Relaxed surfaces of Hf5TaGe4 (P4/m)

Miller indices refer to the conventional cell with roughly a = 7.0 Å, c = 3.6 Å. A slab's termination, or an adsorbate's site, needn't be the most stable one. Unless it was free, the lattice is the bulk crystal's, which may come from another functional.

A (100) slab (16 Ge, 20 Hf and 4 Ta atoms), relaxed in RPBE:
40
Lattice="3.7629 0 0 0 14.2015 0 0 0 29.2015" pbc="T T F"
Hf 0 14.096 7.611
Ge 0 2.552 8.279
Ge 0 9.837 8.397
Hf 1.881 11.786 8.787
Hf 1.881 4.43 9.001
Hf 1.881 8.451 9.827
Hf 1.881 1.184 9.87
Ge 0 6.169 9.939
Ge 0 13.235 10.149
Ta 0 3.509 11.07
Ta 0 10.654 11.101
Ge 0 8.013 11.91
Ge 0 0.906 12.004
Hf 1.881 5.859 12.172
Hf 1.881 12.934 12.253
Hf 1.881 9.459 13.322
Hf 1.881 2.352 13.366
Ge 0 4.484 13.65
Ge 0 11.587 13.699
Hf 0 7.095 14.551
Hf 0 0.006 14.65
Ge 0 9.715 15.502
Ge 0 2.617 15.551
Hf 1.881 4.749 15.835
Hf 1.881 11.843 15.88
Hf 1.881 8.368 16.948
Hf 1.881 1.241 17.029
Ge 0 6.195 17.198
Ge 0 13.289 17.292
Ta 0 3.592 18.131
Ta 0 10.649 18.101
Ge 0 8.068 19.052
Ge 0 0.932 19.263
Hf 1.881 5.917 19.331
Hf 1.881 12.851 19.374
Hf 1.881 2.671 20.2
Hf 1.881 9.516 20.414
Ge 0 11.465 20.804
Ge 0 4.549 20.922
Hf 0 7.206 21.59

A (100) slab with H added as an adsorbate (32 Ge, 1 H, 40 Hf and 8 Ta atoms), relaxed in RPBE with the first 42 atoms held:
81
Lattice="7.5258 0 0 0 14.2015 0 0 0 29.2015" pbc="T T F"
Hf 0 14.096 6.361
Hf 3.763 14.096 6.361
Ge 0 2.552 7.029
Ge 3.763 2.552 7.029
Ge 0 9.837 7.147
Ge 3.763 9.837 7.147
Hf 1.881 11.786 7.537
Hf 5.644 11.786 7.537
Hf 1.881 4.43 7.751
Hf 5.644 4.43 7.751
Hf 1.881 1.184 8.62
Hf 5.644 1.184 8.62
Hf 1.881 8.451 8.577
Hf 5.644 8.451 8.577
Ge 0 6.169 8.689
Ge 3.763 6.169 8.689
Ge 0 13.235 8.899
Ge 3.763 13.235 8.899
Ta 0 3.509 9.82
Ta 3.763 3.509 9.82
Ta 0 10.654 9.851
Ta 3.763 10.654 9.851
Ge 0 8.013 10.66
Ge 3.763 8.013 10.66
Ge 0 0.906 10.754
Ge 3.763 0.906 10.754
Hf 1.881 5.859 10.922
Hf 5.644 5.859 10.922
Hf 1.881 12.934 11.003
Hf 5.644 12.934 11.003
Hf 1.881 2.352 12.116
Hf 5.644 2.352 12.116
Hf 1.881 9.459 12.072
Hf 5.644 9.459 12.072
Ge 0 4.484 12.4
Ge 3.763 4.484 12.4
Ge 0 11.587 12.449
Ge 3.763 11.587 12.449
Hf 0 7.095 13.301
Hf 3.763 7.095 13.301
Hf 0 0.006 13.4
Hf 3.763 0.006 13.4
Ge 0 2.62 14.295
Ge 3.763 2.62 14.295
Ge 3.764 9.713 14.256
Ge 7.525 9.713 14.256
Hf 1.881 4.75 14.587
Hf 5.644 4.753 14.588
Hf 1.881 11.839 14.629
Hf 5.644 11.847 14.632
Hf 1.881 8.367 15.708
Hf 5.644 8.371 15.725
Hf 5.644 1.244 15.771
Hf 1.881 1.252 15.775
Ge 3.77 6.202 15.953
Ge 7.519 6.202 15.953
Ge 0.003 13.294 16.038
Ge 3.76 13.294 16.038
Ta 3.781 3.594 16.871
Ta 7.507 3.595 16.871
Ta 3.778 10.656 16.853
Ta 7.511 10.656 16.853
Ge 3.768 8.066 17.841
Ge 7.521 8.066 17.841
Ge 0 0.946 18.001
Ge 3.763 0.946 18.001
Hf 1.881 5.895 18.057
Hf 5.644 5.93 18.099
Hf 1.881 12.883 18.128
Hf 5.644 12.886 18.123
Hf 1.881 2.678 18.95
Hf 5.644 2.674 18.952
Hf 1.881 9.6 19.087
Hf 5.644 9.548 19.158
Ge 3.777 11.504 19.55
Ge 7.512 11.504 19.55
Ge 3.784 4.543 19.643
Ge 7.505 4.543 19.643
Hf 0.343 7.175 20.411
Hf 3.419 7.175 20.412
H 1.881 6.976 21.728

A (100) slab with H added as an adsorbate (32 Ge, 1 H, 40 Hf and 8 Ta atoms), relaxed in RPBE with the first 42 atoms held:
81
Lattice="7.5258 0 0 0 14.2015 0 0 0 29.2015" pbc="T T F"
Hf 0 14.096 6.361
Hf 3.763 14.096 6.361
Ge 0 2.552 7.029
Ge 3.763 2.552 7.029
Ge 0 9.837 7.147
Ge 3.763 9.837 7.147
Hf 1.881 11.786 7.537
Hf 5.644 11.786 7.537
Hf 1.881 4.43 7.751
Hf 5.644 4.43 7.751
Hf 1.881 1.184 8.62
Hf 5.644 1.184 8.62
Hf 1.881 8.451 8.577
Hf 5.644 8.451 8.577
Ge 0 6.169 8.689
Ge 3.763 6.169 8.689
Ge 0 13.235 8.899
Ge 3.763 13.235 8.899
Ta 0 3.509 9.82
Ta 3.763 3.509 9.82
Ta 0 10.654 9.851
Ta 3.763 10.654 9.851
Ge 0 8.013 10.66
Ge 3.763 8.013 10.66
Ge 0 0.906 10.754
Ge 3.763 0.906 10.754
Hf 1.881 5.859 10.922
Hf 5.644 5.859 10.922
Hf 1.881 12.934 11.003
Hf 5.644 12.934 11.003
Hf 1.881 2.352 12.116
Hf 5.644 2.352 12.116
Hf 1.881 9.459 12.072
Hf 5.644 9.459 12.072
Ge 0 4.484 12.4
Ge 3.763 4.484 12.4
Ge 0 11.587 12.449
Ge 3.763 11.587 12.449
Hf 0 7.095 13.301
Hf 3.763 7.095 13.301
Hf 0 0.006 13.4
Hf 3.763 0.006 13.4
Ge 3.764 2.618 14.301
Ge 7.525 2.618 14.301
Ge 3.764 9.716 14.253
Ge 7.524 9.716 14.253
Hf 1.881 4.749 14.59
Hf 5.644 4.75 14.592
Hf 1.881 11.846 14.624
Hf 5.644 11.848 14.629
Hf 1.881 8.369 15.697
Hf 5.644 8.371 15.705
Hf 1.881 1.242 15.775
Hf 5.644 1.24 15.778
Ge 3.765 6.195 15.953
Ge 7.524 6.195 15.953
Ge 0.004 13.289 16.039
Ge 3.759 13.289 16.039
Ta 3.768 3.589 16.88
Ta 7.52 3.589 16.88
Ta 3.77 10.653 16.853
Ta 7.518 10.653 16.853
Ge 0.013 8.078 17.804
Ge 3.75 8.078 17.804
Ge 0.002 0.931 18.006
Ge 3.761 0.931 18.006
Hf 1.881 5.904 18.091
Hf 5.644 5.934 18.092
Hf 1.881 12.842 18.13
Hf 5.644 12.855 18.124
Hf 1.881 2.67 18.941
Hf 5.644 2.656 18.942
Hf 5.644 9.497 19.173
Hf 1.881 9.552 19.177
Ge 3.778 11.468 19.557
Ge 7.511 11.468 19.557
Ge 3.772 4.54 19.683
Ge 7.516 4.54 19.683
Hf 0.08 7.196 20.327
Hf 3.683 7.196 20.327
H 1.881 8.222 20.862

A (100) slab (32 Ge, 40 Hf and 8 Ta atoms), relaxed in RPBE with the first 42 atoms held:
80
Lattice="7.5258 0 0 0 14.2015 0 0 0 29.2015" pbc="T T F"
Hf 0 14.096 6.361
Hf 3.763 14.096 6.361
Ge 0 2.552 7.029
Ge 3.763 2.552 7.029
Ge 0 9.837 7.147
Ge 3.763 9.837 7.147
Hf 1.881 11.786 7.537
Hf 5.644 11.786 7.537
Hf 1.881 4.43 7.751
Hf 5.644 4.43 7.751
Hf 1.881 1.184 8.62
Hf 5.644 1.184 8.62
Hf 1.881 8.451 8.577
Hf 5.644 8.451 8.577
Ge 0 6.169 8.689
Ge 3.763 6.169 8.689
Ge 0 13.235 8.899
Ge 3.763 13.235 8.899
Ta 0 3.509 9.82
Ta 3.763 3.509 9.82
Ta 0 10.654 9.851
Ta 3.763 10.654 9.851
Ge 0 8.013 10.66
Ge 3.763 8.013 10.66
Ge 0 0.906 10.754
Ge 3.763 0.906 10.754
Hf 1.881 5.859 10.922
Hf 5.644 5.859 10.922
Hf 1.881 12.934 11.003
Hf 5.644 12.934 11.003
Hf 1.881 2.352 12.116
Hf 5.644 2.352 12.116
Hf 1.881 9.459 12.072
Hf 5.644 9.459 12.072
Ge 0 4.484 12.4
Ge 3.763 4.484 12.4
Ge 0 11.587 12.449
Ge 3.763 11.587 12.449
Hf 0 7.095 13.301
Hf 3.763 7.095 13.301
Hf 0 0.006 13.4
Hf 3.763 0.006 13.4
Ge 0 2.617 14.302
Ge 3.763 2.617 14.302
Ge 0 9.716 14.253
Ge 3.763 9.716 14.253
Hf 1.881 4.748 14.589
Hf 5.644 4.749 14.589
Hf 1.881 11.845 14.631
Hf 5.644 11.845 14.63
Hf 1.881 8.37 15.702
Hf 5.644 8.37 15.703
Hf 1.881 1.24 15.778
Hf 5.644 1.24 15.778
Ge 0 6.196 15.951
Ge 3.763 6.196 15.951
Ge 0 13.29 16.042
Ge 3.763 13.29 16.042
Ta 0 3.592 16.881
Ta 3.763 3.591 16.881
Ta 0 10.65 16.852
Ta 3.763 10.65 16.852
Ge 0 8.07 17.807
Ge 3.763 8.07 17.807
Ge 0 0.936 18.01
Ge 3.763 0.936 18.01
Hf 1.881 5.919 18.085
Hf 5.644 5.92 18.086
Hf 1.881 12.857 18.128
Hf 5.644 12.857 18.128
Hf 1.881 2.674 18.951
Hf 5.644 2.673 18.951
Hf 1.881 9.521 19.168
Hf 5.644 9.52 19.169
Ge 3.764 11.471 19.554
Ge 7.525 11.471 19.554
Ge 0 4.55 19.674
Ge 3.763 4.55 19.674
Hf 0.004 7.209 20.344
Hf 3.759 7.209 20.344

A (100) slab with OH added as an adsorbate (32 Ge, 1 H, 40 Hf, 1 O and 8 Ta atoms), relaxed in RPBE with the first 42 atoms held:
82
Lattice="7.5258 0 0 0 14.2015 0 0 0 29.2015" pbc="T T F"
Hf 0 14.096 6.361
Hf 3.763 14.096 6.361
Ge 0 2.552 7.029
Ge 3.763 2.552 7.029
Ge 0 9.837 7.147
Ge 3.763 9.837 7.147
Hf 1.881 11.786 7.537
Hf 5.644 11.786 7.537
Hf 1.881 4.43 7.751
Hf 5.644 4.43 7.751
Hf 1.881 1.184 8.62
Hf 5.644 1.184 8.62
Hf 1.881 8.451 8.577
Hf 5.644 8.451 8.577
Ge 0 6.169 8.689
Ge 3.763 6.169 8.689
Ge 0 13.235 8.899
Ge 3.763 13.235 8.899
Ta 0 3.509 9.82
Ta 3.763 3.509 9.82
Ta 0 10.654 9.851
Ta 3.763 10.654 9.851
Ge 0 8.013 10.66
Ge 3.763 8.013 10.66
Ge 0 0.906 10.754
Ge 3.763 0.906 10.754
Hf 1.881 5.859 10.922
Hf 5.644 5.859 10.922
Hf 1.881 12.934 11.003
Hf 5.644 12.934 11.003
Hf 1.881 2.352 12.116
Hf 5.644 2.352 12.116
Hf 1.881 9.459 12.072
Hf 5.644 9.459 12.072
Ge 0 4.484 12.4
Ge 3.763 4.484 12.4
Ge 0 11.587 12.449
Ge 3.763 11.587 12.449
Hf 0 7.095 13.301
Hf 3.763 7.095 13.301
Hf 0 0.006 13.4
Hf 3.763 0.006 13.4
Ge 0 2.619 14.295
Ge 3.763 2.619 14.295
Ge 0 9.712 14.256
Ge 3.763 9.712 14.256
Hf 1.881 4.751 14.587
Hf 5.644 4.752 14.588
Hf 1.881 11.84 14.629
Hf 5.644 11.846 14.633
Hf 1.881 8.367 15.711
Hf 5.644 8.371 15.721
Hf 5.644 1.243 15.771
Hf 1.881 1.25 15.772
Ge 3.772 6.202 15.953
Ge 7.517 6.202 15.953
Ge 0.003 13.293 16.039
Ge 3.76 13.292 16.039
Ta 3.781 3.597 16.872
Ta 7.508 3.597 16.872
Ta 3.776 10.652 16.853
Ta 7.513 10.652 16.853
Ge 3.772 8.058 17.839
Ge 7.516 8.058 17.839
Ge 3.766 0.946 18
Ge 7.523 0.946 18
Hf 1.881 5.894 18.045
Hf 5.644 5.925 18.103
Hf 1.881 12.884 18.129
Hf 5.644 12.881 18.126
Hf 1.882 2.677 18.939
Hf 5.644 2.677 18.95
Hf 1.881 9.584 19.071
Hf 5.644 9.549 19.16
Ge 3.772 11.499 19.546
Ge 7.517 11.499 19.546
Ge 3.773 4.545 19.66
Ge 7.515 4.544 19.66
Hf 0.313 7.178 20.432
Hf 3.45 7.178 20.433
O 1.881 6.907 21.914
H 1.881 6.065 22.407

A (100) slab with OH added as an adsorbate (32 Ge, 1 H, 40 Hf, 1 O and 8 Ta atoms), relaxed in RPBE with the first 42 atoms held:
82
Lattice="7.5258 0 0 0 14.2015 0 0 0 29.2015" pbc="T T F"
Hf 0 14.096 6.361
Hf 3.763 14.096 6.361
Ge 0 2.552 7.029
Ge 3.763 2.552 7.029
Ge 0 9.837 7.147
Ge 3.763 9.837 7.147
Hf 1.881 11.786 7.537
Hf 5.644 11.786 7.537
Hf 1.881 4.43 7.751
Hf 5.644 4.43 7.751
Hf 1.881 1.184 8.62
Hf 5.644 1.184 8.62
Hf 1.881 8.451 8.577
Hf 5.644 8.451 8.577
Ge 0 6.169 8.689
Ge 3.763 6.169 8.689
Ge 0 13.235 8.899
Ge 3.763 13.235 8.899
Ta 0 3.509 9.82
Ta 3.763 3.509 9.82
Ta 0 10.654 9.851
Ta 3.763 10.654 9.851
Ge 0 8.013 10.66
Ge 3.763 8.013 10.66
Ge 0 0.906 10.754
Ge 3.763 0.906 10.754
Hf 1.881 5.859 10.922
Hf 5.644 5.859 10.922
Hf 1.881 12.934 11.003
Hf 5.644 12.934 11.003
Hf 1.881 2.352 12.116
Hf 5.644 2.352 12.116
Hf 1.881 9.459 12.072
Hf 5.644 9.459 12.072
Ge 0 4.484 12.4
Ge 3.763 4.484 12.4
Ge 0 11.587 12.449
Ge 3.763 11.587 12.449
Hf 0 7.095 13.301
Hf 3.763 7.095 13.301
Hf 0 0.006 13.4
Hf 3.763 0.006 13.4
Ge 3.764 2.618 14.3
Ge 7.525 2.618 14.301
Ge 0.001 9.716 14.253
Ge 3.761 9.716 14.254
Hf 1.881 4.75 14.588
Hf 5.644 4.75 14.591
Hf 1.881 11.849 14.624
Hf 5.644 11.845 14.634
Hf 1.881 8.367 15.703
Hf 5.644 8.366 15.693
Hf 1.881 1.244 15.774
Hf 5.644 1.245 15.78
Ge -0.001 6.196 15.951
Ge 3.763 6.196 15.951
Ge 0.001 13.291 16.04
Ge 3.761 13.291 16.041
Ta 3.768 3.596 16.879
Ta 7.521 3.596 16.879
Ta 3.767 10.653 16.854
Ta 7.522 10.652 16.854
Ge 3.767 8.068 17.811
Ge 7.521 8.068 17.811
Ge 0.002 0.942 18.007
Ge 3.761 0.942 18.007
Hf 1.881 5.923 18.086
Hf 5.644 5.923 18.083
Hf 1.881 12.856 18.127
Hf 5.644 12.868 18.127
Hf 1.881 2.681 18.943
Hf 5.644 2.678 18.945
Hf 1.881 9.576 19.094
Hf 5.644 9.513 19.166
Ge 3.775 11.479 19.56
Ge 7.514 11.479 19.56
Ge 0.001 4.553 19.689
Ge 3.762 4.553 19.689
Hf 0.082 7.214 20.355
Hf 3.681 7.214 20.355
O 1.882 8.109 21.287
H 1.883 8.747 22.027

A (100) slab with OH added as an adsorbate (32 Ge, 1 H, 40 Hf, 1 O and 8 Ta atoms), relaxed in RPBE with the first 42 atoms held:
82
Lattice="7.5258 0 0 0 14.2015 0 0 0 29.2015" pbc="T T F"
Hf 0 14.096 6.361
Hf 3.763 14.096 6.361
Ge 0 2.552 7.029
Ge 3.763 2.552 7.029
Ge 0 9.837 7.147
Ge 3.763 9.837 7.147
Hf 1.881 11.786 7.537
Hf 5.644 11.786 7.537
Hf 1.881 4.43 7.751
Hf 5.644 4.43 7.751
Hf 1.881 1.184 8.62
Hf 5.644 1.184 8.62
Hf 1.881 8.451 8.577
Hf 5.644 8.451 8.577
Ge 0 6.169 8.689
Ge 3.763 6.169 8.689
Ge 0 13.235 8.899
Ge 3.763 13.235 8.899
Ta 0 3.509 9.82
Ta 3.763 3.509 9.82
Ta 0 10.654 9.851
Ta 3.763 10.654 9.851
Ge 0 8.013 10.66
Ge 3.763 8.013 10.66
Ge 0 0.906 10.754
Ge 3.763 0.906 10.754
Hf 1.881 5.859 10.922
Hf 5.644 5.859 10.922
Hf 1.881 12.934 11.003
Hf 5.644 12.934 11.003
Hf 1.881 2.352 12.116
Hf 5.644 2.352 12.116
Hf 1.881 9.459 12.072
Hf 5.644 9.459 12.072
Ge 0 4.484 12.4
Ge 3.763 4.484 12.4
Ge 0 11.587 12.449
Ge 3.763 11.587 12.449
Hf 0 7.095 13.301
Hf 3.763 7.095 13.301
Hf 0 0.006 13.4
Hf 3.763 0.006 13.4
Ge 0 2.615 14.298
Ge 3.763 2.618 14.299
Ge 0 9.715 14.252
Ge 3.763 9.715 14.257
Hf 1.88 4.749 14.588
Hf 5.645 4.749 14.588
Hf 1.881 11.844 14.631
Hf 5.644 11.844 14.631
Hf 1.875 8.369 15.706
Hf 5.651 8.369 15.706
Hf 1.881 1.242 15.776
Hf 5.645 1.242 15.776
Ge 3.763 6.199 15.946
Ge 0 6.201 15.956
Ge 0 13.289 16.04
Ge 3.763 13.292 16.042
Ta 0 3.6 16.871
Ta 3.763 3.597 16.879
Ta 0 10.645 16.852
Ta 3.763 10.654 16.855
Ge 0 8.056 17.837
Ge 3.763 8.066 17.801
Ge 0 0.941 18.009
Ge 3.763 0.943 18.004
Hf 1.891 5.914 18.079
Hf 5.635 5.914 18.079
Hf 1.877 12.87 18.129
Hf 5.648 12.87 18.129
Hf 1.879 2.677 18.951
Hf 5.647 2.677 18.951
Hf 1.889 9.537 19.135
Hf 5.637 9.537 19.135
Ge 0 11.478 19.544
Ge 3.763 11.484 19.547
Ge 0 4.547 19.64
Ge 3.763 4.549 19.673
Hf 3.763 7.198 20.327
Hf 0 7.21 20.55
O 0 7.169 22.491
H 0 7.553 23.375
